Relaxed structures: P4mm PbTiO3(100) on P21/m In6S7(101)

5 cells of PbTiO3(100) on 1 of In6S7(101), with [010] along [010]; the film is strained by +2.0% and −0.2% in the plane and −0.1% along its normal. The learned potential PET-MAD placed the film on the substrate, for up to three pairs of terminations. DFT then relaxed up to 6 Å on each side of the interface, with the rest of the substrate held and the rest of the film rigid, and the same atoms of each slab alone.

The interface (48 In, 75 O, 25 Pb, 56 S and 25 Ti atoms), relaxed in r2SCAN+rVV10:
229
Lattice="3.8858 0 0 0 21.0825 0 0 0 61.44" pbc="T T F"
S 1.073 14.095 6.614
S 2.38 20.191 6.822
In 3.014 12.636 7.195
S 2.938 7.623 7.573
In 0.434 19.171 7.888
In 2.946 10.03 8.024
In 0.888 1.82 8.227
S 3.172 16.926 8.501
S 0.986 4.717 9.038
In 1.081 15.174 9.031
In 0.994 7.288 9.287
S 1.003 9.969 9.663
S 3.007 13.546 9.701
S 0.883 19.563 10.358
S 2.901 1.765 10.614
In 2.922 4.443 10.757
In 2.839 18.006 10.951
S 2.929 7.061 11.165
S 1.167 16.048 11.526
In 2.941 10.323 11.952
In 2.914 14.188 12.216
In 0.971 1.657 12.332
S 0.971 4.184 12.546
S 0.971 12.516 12.78
S 2.914 18.686 13.483
In 0.971 20.322 13.664
In 2.914 7.137 13.751
S 0.971 8.772 13.932
S 2.914 14.942 14.635
S 2.914 2.192 14.869
In 2.914 4.719 15.083
In 0.971 13.271 15.199
In 0.971 17.07 15.575
S 2.914 11.405 15.883
S 0.971 20.421 16.279
In 0.971 9.482 16.427
In 0.971 1.963 16.638
S 0.971 4.576 16.781
S 2.914 7.938 17.082
S 0.971 14.028 17.626
S 2.914 17.39 17.928
In 2.914 20.003 18.07
In 2.914 12.484 18.282
S 2.914 1.545 18.43
S 0.971 10.561 18.825
In 2.914 4.896 19.133
In 2.914 8.696 19.509
In 0.971 17.248 19.625
S 0.971 19.775 19.839
S 0.971 7.025 20.073
S 2.914 13.194 20.777
In 2.914 1.645 21.044
In 0.971 14.83 20.957
S 0.971 3.28 21.225
S 2.914 9.45 21.928
S 2.914 17.782 22.163
In 2.914 20.31 22.377
In 0.971 7.779 22.492
In 0.971 11.579 22.869
S 2.914 5.914 23.177
S 0.971 14.93 23.572
In 0.971 3.991 23.72
In 0.971 17.554 23.932
S 0.971 20.167 24.074
S 2.914 2.447 24.375
S 0.971 8.537 24.92
S 2.914 11.899 25.221
In 2.914 14.511 25.363
In 2.914 6.993 25.575
S 2.914 17.136 25.723
S 0.971 5.069 26.119
In 2.914 20.487 26.426
In 2.914 3.204 26.802
In 0.971 11.756 26.919
S 0.971 14.283 27.132
S 0.971 1.533 27.367
S 2.914 7.703 28.07
In 0.971 9.338 28.251
In 2.914 17.236 28.338
S 0.971 18.871 28.518
S 2.914 3.958 29.222
S 2.914 12.291 29.456
In 2.914 14.818 29.67
In 0.971 2.287 29.786
In 0.964 6.123 30.168
S 2.725 0.385 30.421
S 1.004 9.387 30.912
In 1.047 19.55 31.021
In 0.994 11.983 31.253
S 0.986 14.667 31.442
S 3.009 17.984 31.621
S 0.875 3.028 32.178
S 2.945 6.494 32.533
In 2.842 1.463 32.78
In 2.99 9.139 32.824
S 2.951 11.738 33.004
S 0.699 20.704 33.43
In 2.998 14.514 33.693
In 3.45 18.583 34.039
In 0.992 6.277 34.178
S 1.11 8.806 34.578
S 1.54 17.428 34.972
S 2.435 2.205 35.172
In 0.445 3.834 35.562
O 3.563 5.618 37.243
O 3.544 9.718 37.316
O 1.524 3.75 37.422
Ti 1.661 9.356 37.396
O 1.667 11.936 37.438
O 3.642 13.957 37.389
O 1.802 20.304 37.424
Ti 1.819 0.945 37.487
O 3.823 1.302 37.51
O 1.621 7.6 37.473
Ti 1.736 17.706 37.499
O 3.638 18.05 37.457
Ti 1.794 5.578 37.64
Ti 1.687 13.713 37.577
O 1.716 15.959 37.648
Pb 3.609 11.456 38.966
Pb 3.68 19.783 39.184
Pb 3.783 2.954 39.278
O 1.636 9.711 39.257
O 1.818 1.385 39.355
O 1.718 5.679 39.436
O 1.71 13.889 39.403
Pb 3.65 15.648 39.36
O 1.712 18.195 39.359
Pb 3.698 7.456 39.574
Ti 1.758 0.99 41.303
O 3.706 1.379 41.309
O 1.737 3.486 41.303
O 3.671 5.635 41.324
O 1.703 7.763 41.274
Ti 1.72 9.568 41.295
O 3.639 9.774 41.27
O 1.707 11.815 41.345
Ti 1.71 13.577 41.347
O 3.66 13.952 41.341
O 1.723 16.108 41.287
Ti 1.724 17.877 41.309
O 3.668 18.213 41.311
O 1.748 20.325 41.296
Ti 1.74 5.226 41.352
O 1.727 1.384 43.244
Pb 3.668 2.934 43.244
O 1.727 5.6 43.244
Pb 3.668 7.151 43.244
O 1.727 9.817 43.244
Pb 3.668 11.367 43.244
O 1.727 14.033 43.244
Pb 3.668 15.584 43.244
O 1.727 18.25 43.244
Pb 3.668 19.8 43.244
Ti 1.726 1.006 45.189
O 3.67 1.383 45.188
O 1.727 3.477 45.19
Ti 1.726 5.223 45.189
O 3.67 5.599 45.188
O 1.727 7.694 45.19
Ti 1.726 9.439 45.189
O 3.67 9.816 45.188
O 1.727 11.91 45.19
Ti 1.726 13.656 45.189
O 3.67 14.032 45.188
O 1.727 16.127 45.19
Ti 1.726 17.872 45.189
O 3.67 18.249 45.188
O 1.727 20.343 45.19
O 1.727 1.384 47.135
Pb 3.668 2.934 47.135
O 1.727 5.6 47.135
Pb 3.668 7.151 47.135
O 1.727 9.817 47.135
Pb 3.668 11.367 47.135
O 1.727 14.033 47.135
Pb 3.668 15.584 47.135
O 1.727 18.25 47.135
Pb 3.668 19.8 47.135
Ti 1.726 1.006 49.079
O 3.67 1.383 49.079
O 1.727 3.477 49.081
Ti 1.726 5.223 49.079
O 3.67 5.599 49.079
O 1.727 7.694 49.081
Ti 1.726 9.439 49.079
O 3.67 9.816 49.079
O 1.727 11.91 49.081
Ti 1.726 13.656 49.079
O 3.67 14.032 49.079
O 1.727 16.127 49.081
Ti 1.726 17.872 49.079
O 3.67 18.249 49.079
O 1.727 20.343 49.081
O 1.726 1.389 51.004
Pb 3.673 2.937 50.986
O 1.726 5.605 51.004
Pb 3.673 7.153 50.986
O 1.726 9.822 51.004
Pb 3.673 11.37 50.986
O 1.726 14.038 51.004
Pb 3.673 15.586 50.986
O 1.726 18.255 51.004
Pb 3.673 19.803 50.986
Ti 1.729 1.002 52.995
O 3.669 1.406 52.961
O 1.725 3.45 52.993
Ti 1.729 5.218 52.995
O 3.669 5.623 52.961
O 1.725 7.667 52.993
Ti 1.729 9.435 52.995
O 3.669 9.839 52.961
O 1.725 11.883 52.993
Ti 1.729 13.651 52.995
O 3.669 14.056 52.961
O 1.725 16.1 52.993
Ti 1.729 17.868 52.995
O 3.669 18.272 52.961
O 1.725 20.316 52.993
O 1.726 1.406 54.834
Pb 3.673 2.778 54.828
O 1.726 5.622 54.834
Pb 3.673 6.995 54.828
O 1.726 9.839 54.834
Pb 3.673 11.211 54.828
O 1.726 14.055 54.834
Pb 3.673 15.428 54.828
O 1.726 18.272 54.834
Pb 3.673 19.644 54.828

The strained slab of P4mm PbTiO3(100) alone (75 O, 25 Pb and 25 Ti atoms), relaxed in r2SCAN+rVV10:
125
Lattice="3.8858 0 0 0 21.0825 0 0 0 30.72" pbc="T T F"
O 3.667 13.98 6.616
O 3.667 1.341 6.665
O 3.667 5.578 6.658
O 3.666 9.776 6.72
O 3.665 18.258 6.718
O 1.724 3.496 6.801
O 1.724 7.745 6.838
O 1.724 11.861 6.78
Ti 1.724 13.6 6.836
O 1.723 16.231 6.815
O 1.723 20.34 6.805
Ti 1.723 1.009 6.861
Ti 1.724 5.247 6.86
Ti 1.727 9.516 6.893
Ti 1.727 18.004 6.889
Pb 3.669 15.707 8.361
Pb 3.666 3.035 8.504
Pb 3.668 7.275 8.459
O 1.724 13.954 8.623
Pb 3.667 19.926 8.632
O 1.724 1.335 8.66
O 1.724 5.551 8.658
O 1.724 9.805 8.702
Pb 3.668 11.469 8.652
O 1.724 18.259 8.701
O 3.666 1.377 10.612
O 1.724 3.471 10.612
Ti 1.724 5.232 10.641
O 3.667 5.576 10.629
O 1.724 7.683 10.627
O 3.667 9.809 10.621
O 1.724 11.936 10.608
Ti 1.725 13.704 10.633
O 3.667 14.017 10.617
O 1.723 16.106 10.617
O 3.667 18.238 10.626
O 1.724 20.366 10.622
Ti 1.724 1.042 10.651
Ti 1.724 9.428 10.66
Ti 1.722 17.854 10.653
O 1.724 1.394 12.556
Pb 3.665 2.945 12.556
O 1.724 5.611 12.556
Pb 3.665 7.161 12.556
O 1.724 9.827 12.556
Pb 3.665 11.378 12.556
O 1.724 14.044 12.556
Pb 3.665 15.594 12.556
O 1.724 18.26 12.556
Pb 3.665 19.811 12.556
Ti 1.723 1.017 14.5
O 3.667 1.394 14.5
O 1.724 3.488 14.502
Ti 1.723 5.233 14.5
O 3.667 5.61 14.5
O 1.724 7.705 14.502
Ti 1.723 9.45 14.5
O 3.667 9.827 14.5
O 1.724 11.921 14.502
Ti 1.723 13.666 14.5
O 3.667 14.043 14.5
O 1.724 16.137 14.502
Ti 1.723 17.883 14.5
O 3.667 18.26 14.5
O 1.724 20.354 14.502
O 1.724 1.394 16.446
Pb 3.665 2.945 16.446
O 1.724 5.611 16.446
Pb 3.665 7.161 16.446
O 1.724 9.827 16.446
Pb 3.665 11.378 16.446
O 1.724 14.044 16.446
Pb 3.665 15.594 16.446
O 1.724 18.26 16.446
Pb 3.665 19.811 16.446
Ti 1.723 1.017 18.391
O 3.667 1.394 18.39
O 1.724 3.488 18.393
Ti 1.723 5.233 18.391
O 3.667 5.61 18.39
O 1.724 7.705 18.393
Ti 1.723 9.45 18.391
O 3.667 9.827 18.39
O 1.724 11.921 18.393
Ti 1.723 13.666 18.391
O 3.667 14.043 18.39
O 1.724 16.137 18.393
Ti 1.723 17.883 18.391
O 3.667 18.26 18.39
O 1.724 20.354 18.393
O 1.722 1.399 20.316
Pb 3.67 2.948 20.297
O 1.722 5.616 20.316
Pb 3.67 7.164 20.297
O 1.722 9.832 20.316
Pb 3.67 11.381 20.297
O 1.722 14.049 20.316
Pb 3.67 15.597 20.297
O 1.722 18.265 20.316
Pb 3.67 19.814 20.297
Ti 1.726 1.013 22.307
O 3.666 1.417 22.273
O 1.722 3.461 22.305
Ti 1.726 5.229 22.307
O 3.666 5.633 22.273
O 1.722 7.677 22.305
Ti 1.726 9.446 22.307
O 3.666 9.85 22.273
O 1.722 11.894 22.305
Ti 1.726 13.662 22.307
O 3.666 14.066 22.273
O 1.722 16.11 22.305
Ti 1.726 17.879 22.307
O 3.666 18.283 22.273
O 1.722 20.327 22.305
O 1.723 1.417 24.145
Pb 3.67 2.789 24.14
O 1.723 5.633 24.145
Pb 3.67 7.005 24.14
O 1.723 9.85 24.145
Pb 3.67 11.222 24.14
O 1.723 14.066 24.145
Pb 3.67 15.438 24.14
O 1.723 18.283 24.145
Pb 3.67 19.655 24.14

The interface (48 In, 75 O, 25 Pb, 56 S and 25 Ti atoms), relaxed in r2SCAN+rVV10:
229
Lattice="3.8858 0 0 0 21.0825 0 0 0 64" pbc="T T F"
S 1.073 14.095 7.655
S 2.38 20.191 7.863
In 3.014 12.636 8.235
S 2.938 7.623 8.613
In 0.434 19.171 8.928
In 2.946 10.03 9.065
In 0.888 1.82 9.267
S 3.172 16.926 9.541
S 0.986 4.717 10.078
In 1.081 15.174 10.071
In 0.994 7.288 10.327
S 1.003 9.969 10.703
S 3.007 13.546 10.741
S 0.883 19.563 11.399
S 2.901 1.765 11.655
In 2.922 4.443 11.797
In 2.839 18.006 11.992
S 2.929 7.061 12.205
S 1.167 16.048 12.566
In 2.941 10.323 12.993
In 2.914 14.188 13.256
In 0.971 1.657 13.372
S 0.971 4.184 13.586
S 0.971 12.516 13.82
S 2.914 18.686 14.524
In 0.971 20.322 14.704
In 2.914 7.137 14.791
S 0.971 8.772 14.972
S 2.914 14.942 15.675
S 2.914 2.192 15.91
In 2.914 4.719 16.123
In 0.971 13.271 16.239
In 0.971 17.07 16.616
S 2.914 11.405 16.924
S 0.971 20.421 17.319
In 0.971 9.482 17.467
In 0.971 1.963 17.679
S 0.971 4.576 17.821
S 2.914 7.938 18.122
S 0.971 14.028 18.667
S 2.914 17.39 18.968
In 2.914 20.003 19.11
In 2.914 12.484 19.322
S 2.914 1.545 19.47
S 0.971 10.561 19.866
In 2.914 4.896 20.173
In 2.914 8.696 20.549
In 0.971 17.248 20.666
S 0.971 19.775 20.879
S 0.971 7.025 21.114
S 2.914 13.194 21.817
In 0.971 14.83 21.998
In 2.914 1.645 22.085
S 0.971 3.28 22.265
S 2.914 9.45 22.969
S 2.914 17.782 23.203
In 2.914 20.31 23.417
In 0.971 7.779 23.533
In 0.971 11.579 23.909
S 2.914 5.914 24.217
S 0.971 14.93 24.612
In 0.971 3.991 24.761
In 0.971 17.554 24.972
S 0.971 20.167 25.114
S 2.914 2.447 25.416
S 0.971 8.537 25.96
S 2.914 11.899 26.262
In 2.914 14.511 26.404
In 2.914 6.993 26.615
S 2.914 17.136 26.764
S 0.971 5.069 27.159
In 2.914 20.487 27.467
In 2.914 3.204 27.843
In 0.971 11.756 27.959
S 0.971 14.283 28.173
S 0.971 1.533 28.407
S 2.914 7.703 29.111
In 0.971 9.338 29.291
In 2.914 17.236 29.378
S 0.971 18.871 29.558
S 2.914 3.958 30.262
S 2.914 12.291 30.496
In 2.914 14.818 30.71
In 0.971 2.287 30.826
In 0.989 6.098 31.233
S 3.055 0.39 31.445
S 0.992 9.374 31.945
In 0.922 19.604 32.057
In 0.981 11.975 32.296
S 0.96 14.669 32.492
S 2.843 18 32.632
S 0.998 3.026 33.219
S 2.961 6.428 33.651
In 2.939 1.483 33.831
In 2.948 9.12 33.848
S 2.932 11.745 34.045
S 1.25 20.721 34.479
In 2.907 14.556 34.668
In 2.36 18.499 35.034
In 1.022 6.367 35.285
S 1.006 8.863 35.591
S 3.038 2.455 36.215
S 0.403 17.538 36.176
In 1.099 3.96 36.761
Pb 3.078 10.524 38.737
O 1.128 3.325 38.782
O 1.133 11.875 38.834
Pb 3.115 14.718 38.84
Pb 3.071 6.296 38.924
O 1.136 7.633 38.918
O 1.155 16.072 38.919
Pb 3.23 18.787 38.89
O 1.132 20.271 38.923
Pb 3.106 1.645 39.037
O 3.084 3.374 40.731
Ti 1.145 3.745 40.718
O 1.145 5.503 40.671
Ti 1.136 8.073 40.746
O 1.136 9.828 40.72
O 3.078 11.844 40.722
Ti 1.137 12.235 40.686
O 1.129 14.008 40.718
O 1.149 1.327 40.763
O 3.081 7.632 40.785
O 3.088 16.055 40.776
Ti 1.15 16.441 40.752
O 1.103 18.229 40.765
O 3.09 20.284 40.823
Ti 1.172 20.598 40.767
Pb 3.089 1.841 42.734
O 1.141 3.428 42.69
Pb 3.082 6.073 42.726
O 1.14 7.616 42.705
Pb 3.081 10.327 42.697
O 1.138 11.861 42.702
Pb 3.089 14.485 42.718
O 1.143 16.049 42.722
O 1.139 20.255 42.743
Pb 3.101 18.695 42.753
O 1.142 1.311 44.642
O 3.084 3.406 44.64
Ti 1.141 3.782 44.64
O 1.142 5.528 44.642
O 3.084 7.622 44.64
Ti 1.141 7.999 44.64
O 1.142 9.744 44.642
O 3.084 11.839 44.64
Ti 1.141 12.215 44.64
O 1.142 13.961 44.642
O 3.084 16.055 44.64
Ti 1.141 16.432 44.64
O 1.142 18.177 44.642
O 3.084 20.272 44.64
Ti 1.141 20.648 44.64
Pb 3.082 1.854 46.587
O 1.142 3.405 46.586
Pb 3.082 6.071 46.587
O 1.142 7.621 46.586
Pb 3.082 10.287 46.587
O 1.142 11.838 46.586
Pb 3.082 14.504 46.587
O 1.142 16.054 46.586
Pb 3.082 18.72 46.587
O 1.142 20.271 46.586
O 1.142 1.311 48.532
O 3.084 3.406 48.53
Ti 1.141 3.782 48.531
O 1.142 5.528 48.532
O 3.084 7.622 48.53
Ti 1.141 7.999 48.531
O 1.142 9.744 48.532
O 3.084 11.839 48.53
Ti 1.141 12.215 48.531
O 1.142 13.961 48.532
O 3.084 16.055 48.53
Ti 1.141 16.432 48.531
O 1.142 18.177 48.532
O 3.084 20.272 48.53
Ti 1.141 20.648 48.531
Pb 3.082 1.854 50.477
O 1.142 3.405 50.477
Pb 3.082 6.071 50.477
O 1.142 7.621 50.477
Pb 3.082 10.287 50.477
O 1.142 11.838 50.477
Pb 3.082 14.504 50.477
O 1.142 16.054 50.477
Pb 3.082 18.72 50.477
O 1.142 20.271 50.477
O 1.14 1.317 52.407
O 3.086 3.423 52.406
Ti 1.134 3.781 52.384
O 1.14 5.533 52.407
O 3.086 7.64 52.406
Ti 1.134 7.998 52.384
O 1.14 9.75 52.407
O 3.086 11.856 52.406
Ti 1.134 12.214 52.384
O 1.14 13.966 52.407
O 3.086 16.073 52.406
Ti 1.134 16.43 52.384
O 1.14 18.183 52.407
O 3.086 20.289 52.406
Ti 1.134 20.647 52.384
O 1.143 3.451 54.357
O 1.143 7.668 54.357
O 1.143 11.884 54.357
O 1.143 16.101 54.357
O 1.143 20.317 54.357
Pb 3.079 1.764 54.506
Pb 3.079 5.98 54.506
Pb 3.079 10.197 54.506
Pb 3.079 14.413 54.506
Pb 3.079 18.63 54.506
O 1.142 1.313 56.216
Ti 1.136 3.774 56.159
O 1.142 5.53 56.216
Ti 1.136 7.99 56.159
O 1.142 9.746 56.216
Ti 1.136 12.207 56.159
O 1.142 13.963 56.216
Ti 1.136 16.423 56.159
O 1.142 18.179 56.216
Ti 1.136 20.64 56.159
O 3.085 3.468 56.363
O 3.085 7.684 56.363
O 3.085 11.901 56.363
O 3.085 16.117 56.363
O 3.085 20.334 56.363

The strained slab of P4mm PbTiO3(100) alone (75 O, 25 Pb and 25 Ti atoms), relaxed in r2SCAN+rVV10:
125
Lattice="3.8858 0 0 0 21.0825 0 0 0 30.72" pbc="T T F"
Pb 3.084 2.02 6.635
O 1.14 3.404 6.622
Pb 3.085 6.236 6.635
O 1.141 7.62 6.622
Pb 3.082 10.453 6.635
O 1.142 11.836 6.622
Pb 3.076 14.669 6.635
O 1.139 16.053 6.622
Pb 3.084 18.886 6.635
O 1.14 20.27 6.622
O 1.14 1.356 8.454
O 3.083 3.399 8.5
Ti 1.141 3.797 8.46
O 1.14 5.572 8.456
O 3.084 7.615 8.5
Ti 1.141 8.013 8.46
O 1.142 9.789 8.454
O 3.084 11.832 8.5
Ti 1.14 12.229 8.46
O 1.143 14.005 8.456
O 3.082 16.048 8.5
Ti 1.138 16.446 8.46
O 1.139 18.222 8.455
O 3.083 20.265 8.5
Ti 1.14 20.663 8.46
O 1.141 3.416 10.449
O 1.141 7.633 10.449
O 1.141 11.849 10.449
O 1.141 16.066 10.449
O 1.141 20.282 10.449
Pb 3.083 1.862 10.472
Pb 3.084 6.078 10.472
Pb 3.083 10.294 10.472
Pb 3.082 14.511 10.472
Pb 3.083 18.727 10.472
O 1.141 1.322 12.378
O 3.084 3.416 12.376
Ti 1.14 3.793 12.377
O 1.141 5.538 12.378
O 3.084 7.633 12.376
Ti 1.14 8.01 12.377
O 1.141 9.755 12.378
O 3.084 11.849 12.376
Ti 1.14 12.226 12.377
O 1.141 13.971 12.378
O 3.084 16.066 12.376
Ti 1.14 16.442 12.377
O 1.141 18.188 12.378
O 3.084 20.282 12.376
Ti 1.14 20.659 12.377
Pb 3.082 1.865 14.323
O 1.141 3.416 14.322
Pb 3.082 6.082 14.323
O 1.141 7.632 14.322
Pb 3.082 10.298 14.323
O 1.141 11.848 14.322
Pb 3.082 14.515 14.323
O 1.141 16.065 14.322
Pb 3.082 18.731 14.323
O 1.141 20.282 14.322
O 1.141 1.322 16.269
O 3.084 3.416 16.267
Ti 1.14 3.793 16.267
O 1.141 5.538 16.269
O 3.084 7.633 16.267
Ti 1.14 8.01 16.267
O 1.141 9.755 16.269
O 3.084 11.849 16.267
Ti 1.14 12.226 16.267
O 1.141 13.971 16.269
O 3.084 16.066 16.267
Ti 1.14 16.442 16.267
O 1.141 18.188 16.269
O 3.084 20.282 16.267
Ti 1.14 20.659 16.267
Pb 3.082 1.865 18.213
O 1.141 3.416 18.213
Pb 3.082 6.082 18.213
O 1.141 7.632 18.213
Pb 3.082 10.298 18.213
O 1.141 11.848 18.213
Pb 3.082 14.515 18.213
O 1.141 16.065 18.213
Pb 3.082 18.731 18.213
O 1.141 20.282 18.213
O 1.14 1.327 20.143
O 3.086 3.434 20.142
Ti 1.133 3.792 20.121
O 1.14 5.544 20.143
O 3.086 7.651 20.142
Ti 1.133 8.008 20.121
O 1.14 9.76 20.143
O 3.086 11.867 20.142
Ti 1.133 12.225 20.121
O 1.14 13.977 20.143
O 3.086 16.084 20.142
Ti 1.133 16.441 20.121
O 1.14 18.193 20.143
O 3.086 20.3 20.142
Ti 1.133 20.658 20.121
O 1.143 3.462 22.093
O 1.143 7.678 22.093
O 1.143 11.895 22.093
O 1.143 16.111 22.093
O 1.143 20.328 22.093
Pb 3.079 1.774 22.242
Pb 3.079 5.991 22.242
Pb 3.079 10.207 22.242
Pb 3.079 14.424 22.242
Pb 3.079 18.64 22.242
Ti 1.136 3.784 23.895
Ti 1.136 8.001 23.895
Ti 1.136 12.217 23.895
Ti 1.136 16.434 23.895
Ti 1.136 20.651 23.895
O 1.141 1.324 23.952
O 1.141 5.541 23.952
O 1.141 9.757 23.952
O 1.141 13.974 23.952
O 1.141 18.19 23.952
O 3.085 3.478 24.099
O 3.085 7.695 24.099
O 3.085 11.912 24.099
O 3.085 16.128 24.099
O 3.085 20.345 24.099
